Relaxed structures from a DFT study of interstitial H near the interface of amorphous Al2O3 on amorphous InGaZn4O7

They can include metastable forms and reference structures, such as a clean host or a free molecule. Learned potentials proposed many of the starting structures, and made any amorphous part.

A periodic cell (Al52Ga11HIn11O155Zn44, charge -1), relaxed in r2SCAN:
274
Lattice="11 0 0 0 11 0 0 0 25.5228" pbc="T T T"
Zn 3.503 4.34 -0.001
Zn 0.833 1.544 0.158
O 8.571 7.714 0.221
Al 10.543 4.629 0.391
Zn 2.273 6.983 0.368
Zn 5.071 8.764 0.425
Ga 6.596 0.477 0.506
Zn 10.518 7.851 0.502
O 7.041 9.716 0.58
In 7.407 5.804 0.675
O 3.17 8.895 0.757
H 5.98 4.656 1.142
Zn 8.763 2.094 1.437
O 3.07 5.604 1.386
O 5.939 7.343 1.438
O 4.071 1.844 1.502
O 10.635 1.506 1.789
O 6.879 1.26 2.126
O 0.943 7.556 2.138
In 7.759 8.413 2.136
O 10.895 4.484 2.159
In 5.844 3.168 2.333
O 8.014 3.635 2.273
Zn 4.535 6.466 2.394
Zn 1.442 5.639 2.557
O 8.412 6.442 2.554
Zn 2.457 8.88 2.61
Zn 10.786 10.807 2.653
Ga 3.184 0.985 2.855
O 9.621 9.279 2.946
O 1.77 10.687 2.947
Zn 0.397 2.75 3.167
O 4.891 4.876 3.421
Zn 10.657 7.715 3.617
O 3.856 7.901 3.627
O 2.271 2.416 3.73
In 9.002 4.773 3.668
O 7.043 9.568 3.691
O 4.44 10.996 3.783
Zn 6.374 0.584 3.866
O 5.564 2.487 4.407
Zn 5.332 8.938 4.436
O 2.015 5.47 4.45
Ga 8.743 10.014 4.596
O 10.359 0.17 4.712
In 3.48 3.822 4.685
O 10.314 3.34 4.76
Zn 5.802 5.752 4.883
O 1.042 8.451 4.911
O 10.025 6.328 4.97
Zn 1.181 10.432 4.971
Zn 2.696 7.292 5.086
O 7.644 5.023 5.348
O 7.76 0.429 5.371
O 6.423 7.396 5.595
Zn 4.326 0.538 5.652
In 0.447 4.845 5.745
O 9.018 8.651 5.82
Zn 9.502 1.586 5.882
Ga 8.207 6.869 5.912
O 4.696 4.636 6.136
O 2.471 0.223 6.179
In 6.505 3.242 6.195
O 5.102 9.771 6.186
In 10.853 8.024 6.638
O 1.893 3.57 6.655
O 3.332 7.716 6.852
Zn 6.686 10.807 6.895
O 5.43 1.454 7.028
Zn 1.564 1.644 7.016
O 8.254 2.455 7.151
Zn 5.411 8.165 7.248
O 0.628 6.184 7.415
Zn 2.871 9.6 7.392
O 10.753 1.471 7.588
O 8.792 6.891 7.743
O 0.888 9.394 7.714
Zn 4.727 5.115 8.003
O 6.299 4.035 8.238
Zn 2.392 6.82 8.249
O 6.796 9.618 8.422
Zn 9.745 2.873 8.531
Ga 2.025 3.833 8.514
O 5.636 6.763 8.547
Zn 4.278 1.186 8.56
Zn 0.097 10.858 8.655
Zn 7.041 2.337 8.785
Zn 7.343 5.636 8.841
O 2.607 2.118 8.897
Zn 10.282 5.741 8.914
O 3.898 10.301 8.92
O 3.151 5.124 9.137
In 8.395 8.515 9.146
O 8.838 4.485 9.341
O 0.436 4.016 9.395
O 9.542 10.162 9.702
O 5.722 1.41 9.93
O 2.458 7.686 9.917
O 8.602 2.058 10.08
Zn 5.725 10.236 10.065
O 10.465 7.152 10.239
O 1.198 0.003 10.284
O 7.558 7.095 10.423
Zn 5.548 7.297 10.399
In 2.87 9.623 10.673
Ga 8.579 0.387 10.828
In 2.18 1.727 10.991
Ga 8.446 3.704 11.095
Ga 1.101 7.276 11.052
Zn 3.476 5.146 11.211
O 6.627 3.929 11.345
O 4.794 8.861 11.254
Ga 5.437 2.497 11.376
Zn 0.42 4.42 11.355
Zn 10.812 10.02 11.407
O 7.189 10.383 11.354
O 3.736 3.22 11.531
Zn 9.004 6.961 11.726
O 3.525 0.332 11.796
O 9.621 4.963 11.841
O 4.952 6.159 11.948
O 1.2 8.829 12.029
O 1.704 5.784 12.057
O 9.787 0.438 12.203
O 0.732 2.687 12.15
O 9.392 8.66 12.64
Zn 6.484 5.326 12.768
O 8.461 2.672 12.889
Zn 4.732 7.862 12.98
Zn 7.729 9.585 13.023
O 5.654 1.644 13.117
Ga 10.189 2.012 13.123
Al 4.14 0.559 13.402
O 8.005 6.251 13.618
Zn 0.004 8.604 13.671
Zn 9.675 5.315 13.794
O 3.006 7.562 13.878
Zn 4.302 3.295 14.022
Al 1.997 6.102 14.017
Ga 7.111 2.448 14.113
Zn 1.568 2.722 14.143
O 6.329 8.329 14.11
O 2.721 4.46 14.226
O 0.213 6.704 14.231
O 3.193 1.694 14.251
O 6.169 4.093 14.325
O 4.223 10.013 14.322
O 0.197 1.286 14.422
O 10.547 3.767 14.384
O 7.2 10.635 14.61
O 1.222 9.655 14.791
Al 2.843 8.963 14.928
Al 7.567 7.332 14.974
Al 5.767 9.776 15.261
Al 0.355 0.015 15.534
O 7.762 1.898 15.769
O 9.027 7.866 15.851
Al 8.105 0.194 15.981
O 4.344 5.731 15.997
O 1.822 6.051 15.978
O 9.703 10.458 15.958
Al 10.753 3.8 16.108
Al 2.961 4.457 16.129
Al 5.875 4.79 16.05
Al 0.185 6.751 16.065
O 4.567 3.264 16.154
O 6.852 6.373 16.248
O 1.489 3.264 16.25
O 5.315 0.181 16.553
O 10.087 5.451 16.578
O 3.161 8.508 16.589
O 6.301 8.898 16.706
O 0.941 0.503 17.037
O 7.358 4.155 16.964
Al 9.723 9.002 16.975
Al 4.814 1.797 17.116
O 0.331 8.249 17.061
O 9.828 2.87 17.208
Al 3.468 6.536 17.387
Al 1.612 1.987 17.518
Al 7.926 2.552 17.531
Al 8.485 5.409 17.497
O 7.713 10.99 17.721
Al 6.396 7.476 17.816
O 3.028 4.775 17.897
Al 1.915 8.766 17.851
O 3.27 1.527 17.957
Al 6.044 10.255 17.991
O 6.135 2.336 18.233
O 4.988 6.58 18.428
O 7.746 6.608 18.589
O 2.373 7.262 18.592
O 9.479 9.437 18.682
O 1.057 2.948 18.892
O 2.196 10.11 18.942
O 9.119 4.57 19.036
O 8.778 1.889 19.065
Al 10.166 3.085 19.059
O 5.998 8.826 19.095
Al 8.913 0.132 19.24
O 5.067 0.123 19.349
Al 3.314 0.412 19.363
Al 2.458 4.227 19.437
Al 5.652 3.069 19.759
O 3.833 3.096 20.023
O 6.409 4.657 20.041
O 1.078 5.327 20.014
Al 8.174 5.605 20.141
Al 5.162 5.914 20.064
Al 10.007 8.498 20.075
O 0.731 8.454 20.215
O 10.68 0.259 20.307
Al 2.008 6.991 20.304
O 3.504 5.604 20.55
O 9.367 6.958 20.453
Al 5.046 8.619 20.573
Al 1.207 10.185 20.56
O 7.731 10.833 20.555
Al 6.077 0.34 20.903
O 10.457 3.07 20.892
O 3.314 8.323 20.938
O 2.51 0.459 20.977
O 5.692 2.023 21.19
O 5.859 7.122 21.184
Al 0.528 4.379 21.359
O 9.444 9.144 21.633
Al 10.67 1.482 21.653
O 5.3 9.955 21.675
Al 3.958 2.673 21.806
O 2.151 3.757 21.983
O 8.396 5.494 22.003
O 1.808 6.647 22.105
Al 9.034 7.263 22.185
Al 8.401 10.477 22.222
Al 3.24 5.358 22.441
O 9.192 1.108 22.515
O 0.919 10.092 22.489
O 4.649 4.157 22.551
Al 2.981 8.07 22.713
Al 2.237 0.411 22.898
O 0.917 1.737 22.908
O 6.826 0.279 22.985
O 10.822 4.769 22.956
O 3.75 1.437 23.092
O 4.182 6.815 23.109
Al 5.957 7.101 23.108
O 7.646 7.761 23.101
O 7.562 3.326 23.333
O 10.44 7.478 23.269
Al 8.937 4.546 23.361
O 3.347 9.759 23.421
Al 5.141 10.345 23.439
Al 10.601 9.285 23.47
Al 7.887 1.617 23.58
Al 0.83 6.37 23.661
Al 1.358 3.389 23.764
Al 5.933 4.046 23.763
O 8.938 9.898 23.893
O 2.249 5.095 24.033
O 5.795 8.752 24.121
O 6.347 5.693 24.213
O 1.947 7.846 24.203
Al 7.713 8.813 24.59
O 2.177 0.339 24.937
Al 2.121 9.553 24.945
O 5.05 0.256 25.04
O 5.082 3.135 25.004
O 0.008 3.205 25.019
Al 3.871 1.664 25.086
O 2.462 2.775 25.072
O 8.968 4.873 25.115
O 0.294 9.447 25.173
O 8.001 1.435 25.293
O 0.349 6.131 25.441

A periodic cell (Al52Ga11HIn11O155Zn44, net moment 1 μB), relaxed in r2SCAN:
274
Lattice="11 0 0 0 11 0 0 0 25.5228" pbc="T T T"
O 2.167 0.338 0.009
Al 3.617 1.357 0.061
Zn 3.525 4.358 0.091
O 5.491 3.907 0.151
O 8.549 7.747 0.161
Zn 0.549 1.339 0.272
Al 10.658 4.559 0.347
Zn 5.11 8.693 0.449
Ga 6.642 0.512 0.53
Zn 2.141 7.032 0.511
Zn 10.486 7.893 0.482
O 7.003 9.736 0.586
In 7.537 5.799 0.695
O 3.217 8.859 0.828
O 2.972 5.601 1.436
O 5.994 7.2 1.429
Zn 8.605 2.296 1.46
O 3.945 1.898 1.703
O 10.402 1.542 1.848
O 6.863 1.368 2.132
O 7.733 3.978 2.062
O 10.848 4.444 2.126
O 0.873 7.596 2.092
In 7.749 8.436 2.145
In 5.683 3.199 2.31
Zn 4.45 6.509 2.404
O 8.674 6.567 2.528
Zn 1.343 5.646 2.626
Zn 2.372 8.914 2.713
Zn 10.733 10.885 2.838
O 9.549 9.34 2.963
O 1.677 10.693 3.01
Ga 3.047 0.963 3.068
Zn 0.321 2.759 3.197
O 4.855 4.877 3.348
Zn 10.508 7.684 3.568
O 3.802 7.9 3.642
In 8.929 4.808 3.652
O 6.958 9.582 3.662
O 2.156 2.439 3.808
O 4.413 10.977 3.8
Zn 6.325 0.617 3.865
O 5.476 2.498 4.412
O 1.942 5.462 4.475
Zn 5.264 8.964 4.465
Ga 8.655 10.012 4.624
O 10.182 3.352 4.717
In 3.414 3.837 4.728
O 10.288 0.155 4.808
O 0.954 8.386 4.845
Zn 5.733 5.768 4.854
O 9.953 6.313 5.026
Zn 2.619 7.279 5.109
O 7.56 5.025 5.286
Zn 1.01 10.327 5.312
O 7.675 0.438 5.364
O 6.366 7.406 5.575
Zn 4.338 0.588 5.673
In 0.364 4.811 5.783
O 8.938 8.648 5.831
Zn 9.449 1.594 5.909
Ga 8.14 6.867 5.925
O 4.669 4.674 6.122
O 2.49 0.281 6.166
In 6.471 3.255 6.195
O 5.044 9.784 6.223
In 10.78 7.954 6.616
O 1.883 3.591 6.666
O 3.301 7.726 6.848
Zn 6.653 10.808 6.923
Zn 1.558 1.667 7.025
O 5.434 1.473 7.058
O 8.225 2.477 7.15
Zn 5.396 8.162 7.257
O 0.606 6.179 7.446
O 0.824 9.544 7.408
Zn 2.928 9.629 7.36
O 10.743 1.495 7.589
O 8.752 6.871 7.744
Zn 4.707 5.124 8.002
O 6.272 4.037 8.238
Zn 2.382 6.803 8.238
O 6.773 9.604 8.426
Zn 9.734 2.88 8.531
Ga 2.01 3.846 8.53
Zn 4.264 1.194 8.576
O 5.622 6.763 8.55
Zn 0.084 10.849 8.624
Zn 7.022 2.336 8.784
O 2.604 2.135 8.92
Zn 7.327 5.624 8.852
Zn 10.27 5.725 8.94
O 3.887 10.309 8.932
In 8.374 8.5 9.146
O 3.146 5.129 9.161
O 0.429 4.011 9.423
O 8.821 4.474 9.351
O 9.551 10.136 9.687
O 5.717 1.39 9.94
O 2.386 7.73 9.87
O 8.596 2.039 10.072
Zn 5.719 10.226 10.07
O 10.452 7.148 10.253
O 1.189 10.97 10.252
O 7.548 7.08 10.435
Zn 5.546 7.286 10.402
In 2.868 9.615 10.681
Ga 8.588 0.366 10.812
In 2.164 1.702 10.983
Ga 8.451 3.68 11.095
Ga 1.095 7.262 11.056
Zn 3.487 5.114 11.212
O 4.784 8.846 11.258
O 7.204 10.352 11.342
Ga 5.443 2.469 11.386
O 6.631 3.899 11.353
Zn 0.427 4.4 11.372
Zn 10.813 9.983 11.391
O 3.747 3.196 11.595
Zn 9.002 6.944 11.729
O 3.491 0.316 11.824
O 9.626 4.94 11.845
O 4.955 6.136 11.948
O 1.203 8.809 12.05
O 1.716 5.771 12.057
O 9.793 0.405 12.193
O 0.741 2.661 12.169
O 9.402 8.628 12.669
Zn 6.493 5.306 12.756
O 8.473 2.639 12.886
Zn 4.738 7.836 12.973
Zn 7.747 9.569 13.013
O 5.655 1.608 13.128
Ga 10.196 1.97 13.12
Al 4.131 0.535 13.421
O 8.009 6.218 13.624
Zn 0.022 8.578 13.684
Zn 9.678 5.28 13.789
O 3.016 7.525 13.874
Zn 4.3 3.279 13.958
Al 2.01 6.067 14.002
Ga 7.119 2.42 14.099
Zn 1.579 2.683 14.137
O 6.33 8.297 14.117
O 2.723 4.429 14.232
O 0.236 6.666 14.245
O 3.208 1.667 14.304
O 6.185 4.065 14.316
O 4.228 9.981 14.33
O 0.201 1.255 14.433
O 10.547 3.738 14.39
O 7.208 10.603 14.611
O 1.241 9.621 14.835
Al 2.861 8.918 14.925
Al 7.571 7.3 14.969
Al 5.779 9.734 15.248
Al 0.372 10.992 15.553
O 7.793 1.87 15.759
O 9.015 7.832 15.863
Al 8.125 0.163 15.968
Al 5.896 4.751 16.032
O 4.366 5.687 16.002
O 1.852 6.006 16.01
O 9.719 10.422 15.967
O 4.592 3.242 16.132
Al 10.759 3.772 16.105
Al 2.985 4.41 16.128
Al 0.214 6.693 16.064
O 1.494 3.249 16.261
O 6.859 6.345 16.257
O 5.311 0.146 16.555
O 10.102 5.419 16.594
O 3.191 8.41 16.573
O 6.315 8.874 16.711
O 7.389 4.134 16.971
Al 9.734 8.959 16.966
O 0.916 0.509 17.067
Al 4.834 1.779 17.071
O 0.333 8.186 17.061
O 9.85 2.853 17.234
Al 3.491 6.48 17.37
Al 1.617 1.982 17.515
Al 7.962 2.522 17.502
Al 8.501 5.401 17.498
O 7.718 10.98 17.719
Al 6.399 7.446 17.803
Al 1.928 8.646 17.805
O 3.292 1.543 17.94
O 3.077 4.7 17.927
Al 6.056 10.226 17.973
O 6.163 2.316 18.186
O 4.998 6.551 18.44
O 7.761 6.605 18.592
O 2.414 7.181 18.6
O 9.481 9.428 18.673
O 2.247 10.025 18.817
O 1.084 2.91 18.924
O 8.79 1.87 19.081
Al 10.178 3.071 19.075
O 9.147 4.572 19.072
O 5.971 8.808 19.101
Al 8.902 0.111 19.215
Al 3.342 0.342 19.238
O 5.094 0.12 19.341
Al 2.473 4.139 19.455
Al 5.743 3.092 19.689
O 1.111 5.277 20.045
O 3.943 3.108 20.116
O 6.432 4.692 20.055
Al 8.178 5.621 20.14
Al 5.16 5.921 20.076
O 0.726 8.385 20.08
Al 10.005 8.506 20.068
O 10.724 0.211 20.317
Al 1.994 6.931 20.29
Al 1.227 10.1 20.383
O 9.34 6.994 20.478
O 3.531 5.595 20.645
Al 4.999 8.651 20.572
O 7.766 10.771 20.571
O 2.473 0.381 20.789
Al 6.114 0.323 20.874
O 10.488 3.035 20.922
O 3.264 8.363 20.947
O 5.945 2.064 21.122
O 5.766 7.149 21.232
Al 0.503 4.378 21.405
Al 10.72 1.444 21.643
O 9.585 9.196 21.672
O 5.292 9.97 21.681
Al 4.33 2.619 21.833
O 2.098 3.757 22.03
O 8.337 5.558 22.028
O 1.768 6.676 22.121
Al 9.04 7.281 22.201
Al 8.426 10.475 22.245
O 1.154 9.763 22.349
Al 3.186 5.288 22.444
O 9.224 1.139 22.523
Al 2.404 0.308 22.572
Al 2.627 8.314 22.633
O 3.997 1.157 22.752
O 4.678 4.109 22.782
O 1.06 1.515 22.896
O 6.843 0.307 23.002
O 10.744 4.817 22.955
O 7.649 7.992 22.974
Al 6.014 7.272 23.064
O 4.138 6.889 23.161
Al 8.923 4.58 23.343
O 10.429 7.464 23.305
O 7.512 3.384 23.39
Al 10.63 9.263 23.392
Al 5.088 10.551 23.412
O 3.276 9.891 23.538
Al 7.887 1.666 23.561
Al 0.817 6.332 23.691
Al 1.628 3.228 23.759
O 8.992 9.949 23.912
Al 6.001 4.238 23.992
O 2.28 5.095 24.057
H 3.872 6.858 24.089
O 5.752 8.844 24.115
O 6.462 5.917 24.178
O 1.987 7.839 24.268
Al 7.713 8.901 24.574
O 3.018 2.727 24.73
O 5.046 0.413 25.095
O 0.376 3.145 25.072
O 9.046 4.736 25.118
O 0.32 9.511 25.082
Al 2.141 9.585 25.075
O 8.009 1.485 25.284
O 0.329 6.127 25.438

A periodic cell (Al52Ga11HIn11O155Zn44, charge +1), relaxed in r2SCAN:
274
Lattice="11 0 0 0 11 0 0 0 25.5228" pbc="T T T"
O 2.174 0.338 0.049
Al 3.621 1.361 0.071
Zn 3.529 4.37 0.084
O 5.502 3.923 0.166
O 8.55 7.75 0.164
Zn 0.553 1.341 0.258
Al 10.663 4.566 0.351
Zn 5.116 8.7 0.441
Ga 6.651 0.518 0.527
Zn 2.148 7.034 0.504
Zn 10.492 7.902 0.458
O 7.006 9.742 0.585
In 7.541 5.81 0.685
O 3.225 8.859 0.834
O 2.974 5.606 1.44
O 6.002 7.201 1.434
Zn 8.613 2.303 1.452
O 3.952 1.905 1.715
O 10.413 1.555 1.856
O 6.871 1.374 2.134
O 7.751 3.985 2.072
O 10.849 4.454 2.135
O 0.878 7.602 2.101
In 7.753 8.444 2.134
In 5.696 3.206 2.299
Zn 4.451 6.519 2.395
O 8.687 6.584 2.543
Zn 1.344 5.665 2.618
Zn 2.376 8.92 2.703
Zn 10.736 10.89 2.829
O 9.549 9.356 2.947
O 1.676 10.695 3.031
Ga 3.049 0.965 3.067
Zn 0.328 2.767 3.195
O 4.86 4.883 3.337
Zn 10.494 7.693 3.563
O 3.8 7.902 3.643
O 6.952 9.586 3.647
In 8.941 4.82 3.654
O 2.161 2.444 3.812
O 4.405 10.986 3.816
Zn 6.308 0.626 3.866
O 5.487 2.518 4.396
O 1.953 5.46 4.465
Zn 5.278 8.944 4.463
Ga 8.644 10.018 4.603
O 10.197 3.363 4.718
In 3.427 3.838 4.704
O 10.279 0.161 4.802
Zn 5.733 5.757 4.851
O 0.934 8.371 4.857
O 9.968 6.291 5.029
Zn 2.611 7.291 5.103
O 7.564 5.024 5.284
Zn 0.987 10.31 5.31
O 7.668 0.437 5.357
O 6.354 7.393 5.575
Zn 4.31 0.532 5.699
In 0.381 4.813 5.769
O 8.937 8.624 5.767
Zn 9.441 1.575 5.922
Ga 8.126 6.864 5.922
O 4.657 4.666 6.115
O 2.461 0.25 6.182
In 6.462 3.241 6.193
O 5.069 9.766 6.213
In 10.748 7.93 6.623
O 1.862 3.582 6.66
O 3.28 7.731 6.847
Zn 6.655 10.805 6.923
O 5.413 1.463 7.04
Zn 1.554 1.655 7.038
O 8.217 2.471 7.144
Zn 5.38 8.167 7.267
O 0.599 6.157 7.437
O 0.776 9.527 7.412
Zn 2.861 9.607 7.403
O 10.733 1.491 7.586
O 8.777 6.907 7.729
Zn 4.703 5.118 7.999
O 6.268 4.035 8.221
Zn 2.374 6.789 8.233
O 6.776 9.601 8.425
Zn 9.732 2.87 8.542
Ga 2.002 3.838 8.526
O 5.621 6.757 8.541
Zn 4.263 1.184 8.578
Zn 0.07 10.849 8.633
Zn 7.021 2.345 8.791
O 2.592 2.122 8.893
Zn 7.318 5.621 8.864
O 3.875 10.299 8.924
Zn 10.265 5.721 8.953
O 3.136 5.126 9.142
In 8.37 8.507 9.178
O 8.813 4.471 9.337
O 0.419 4.005 9.412
O 9.545 10.144 9.687
O 2.362 7.74 9.848
O 5.717 1.386 9.932
O 8.589 2.04 10.069
Zn 5.715 10.223 10.073
O 10.439 7.157 10.243
O 1.187 10.97 10.246
O 7.544 7.064 10.428
Zn 5.538 7.276 10.4
In 2.864 9.609 10.688
Ga 8.582 0.371 10.82
In 2.163 1.697 10.977
Ga 1.083 7.267 11.049
Ga 8.444 3.678 11.1
Zn 3.479 5.107 11.223
O 4.781 8.838 11.248
O 6.622 3.903 11.336
O 7.209 10.332 11.331
Ga 5.431 2.471 11.38
Zn 0.426 4.396 11.373
Zn 10.811 9.993 11.405
O 3.729 3.186 11.533
Zn 8.994 6.941 11.739
O 3.499 0.314 11.811
O 9.623 4.94 11.833
O 4.951 6.133 11.942
O 1.71 5.772 12.038
O 1.204 8.812 12.043
O 9.79 0.417 12.193
O 0.74 2.66 12.158
O 9.406 8.636 12.652
Zn 6.485 5.301 12.758
O 8.467 2.64 12.873
Zn 4.743 7.834 12.976
Zn 7.749 9.568 13.018
O 5.653 1.615 13.117
Ga 10.195 1.982 13.128
Al 4.135 0.529 13.412
O 8.01 6.221 13.61
Zn 0.02 8.576 13.684
Zn 9.677 5.277 13.786
O 3.015 7.523 13.863
Zn 4.314 3.267 14.01
Al 2.01 6.065 14.003
Ga 7.121 2.418 14.098
Zn 1.586 2.679 14.134
O 6.338 8.3 14.11
O 2.729 4.425 14.217
O 0.229 6.661 14.227
O 3.211 1.661 14.293
O 6.192 4.066 14.318
O 4.232 9.976 14.322
O 0.213 1.248 14.42
O 10.534 3.723 14.381
O 7.208 10.612 14.604
O 1.242 9.615 14.83
Al 2.864 8.913 14.921
Al 7.578 7.299 14.966
Al 5.783 9.737 15.247
Al 0.375 10.989 15.547
O 7.798 1.874 15.754
O 9.035 7.826 15.848
Al 8.128 0.165 15.965
Al 5.901 4.757 16.038
O 4.364 5.688 15.997
O 1.841 6.002 15.989
O 9.72 10.42 15.96
O 4.594 3.242 16.134
Al 10.757 3.767 16.099
Al 2.975 4.421 16.125
Al 0.202 6.696 16.051
O 1.494 3.249 16.252
O 6.859 6.349 16.25
O 5.314 0.146 16.552
O 10.101 5.412 16.582
O 3.197 8.404 16.569
O 6.335 8.878 16.707
O 7.392 4.136 16.975
Al 9.739 8.958 16.963
O 0.918 0.509 17.061
Al 4.837 1.778 17.076
O 0.336 8.183 17.058
O 9.851 2.851 17.233
Al 3.507 6.484 17.376
Al 1.618 1.982 17.509
Al 7.964 2.52 17.504
Al 8.513 5.393 17.503
O 7.722 10.991 17.717
Al 6.41 7.448 17.802
Al 1.932 8.643 17.802
O 3.292 1.546 17.939
O 3.074 4.708 17.922
Al 6.062 10.227 17.969
O 6.166 2.317 18.189
O 5.011 6.547 18.438
O 7.774 6.607 18.587
O 2.424 7.184 18.601
O 9.483 9.43 18.67
O 2.249 10.025 18.812
O 1.087 2.913 18.919
O 8.794 1.874 19.087
Al 10.184 3.072 19.076
O 9.158 4.574 19.076
O 5.973 8.81 19.097
Al 8.907 0.114 19.215
Al 3.343 0.341 19.232
O 5.096 0.122 19.333
Al 2.475 4.139 19.447
Al 5.75 3.099 19.691
O 1.122 5.277 20.05
O 3.948 3.118 20.116
O 6.442 4.697 20.061
Al 8.186 5.624 20.14
Al 5.169 5.926 20.079
O 0.73 8.385 20.082
Al 10.009 8.509 20.067
O 10.73 0.211 20.319
Al 2.003 6.933 20.291
Al 1.232 10.101 20.378
O 9.343 6.998 20.482
Al 5.005 8.658 20.572
O 7.77 10.775 20.573
O 3.54 5.605 20.651
O 2.477 0.384 20.787
Al 6.116 0.328 20.858
O 10.499 3.037 20.926
O 3.269 8.371 20.95
O 5.946 2.066 21.123
O 5.773 7.158 21.234
Al 0.512 4.379 21.409
Al 10.726 1.445 21.644
O 9.591 9.199 21.676
O 5.296 9.982 21.68
Al 4.332 2.625 21.833
O 2.107 3.759 22.041
O 8.346 5.56 22.035
O 1.773 6.681 22.126
Al 9.046 7.285 22.204
Al 8.429 10.479 22.246
Al 3.194 5.295 22.445
O 1.163 9.763 22.352
O 9.23 1.141 22.527
Al 2.411 0.313 22.567
Al 2.627 8.323 22.632
O 3.999 1.165 22.759
O 4.684 4.111 22.793
O 1.064 1.514 22.908
O 6.851 0.309 23.02
O 10.755 4.816 22.965
O 7.654 7.994 22.978
Al 6.019 7.277 23.064
O 4.146 6.891 23.164
Al 8.932 4.581 23.346
O 10.432 7.468 23.317
O 7.52 3.388 23.402
Al 10.635 9.27 23.387
Al 5.093 10.566 23.41
O 3.28 9.903 23.547
Al 7.896 1.668 23.564
Al 0.823 6.335 23.691
Al 1.632 3.231 23.763
O 9 9.952 23.916
Al 6.009 4.242 23.995
O 2.289 5.102 24.066
H 3.876 6.866 24.091
O 5.756 8.849 24.115
O 6.467 5.923 24.188
O 1.993 7.848 24.272
Al 7.716 8.908 24.569
O 3.017 2.73 24.745
O 5.051 0.422 25.105
O 0.379 3.149 25.083
O 9.051 4.741 25.127
O 0.326 9.522 25.084
Al 2.149 9.592 25.076
O 8.023 1.49 25.289
O 0.336 6.133 25.445
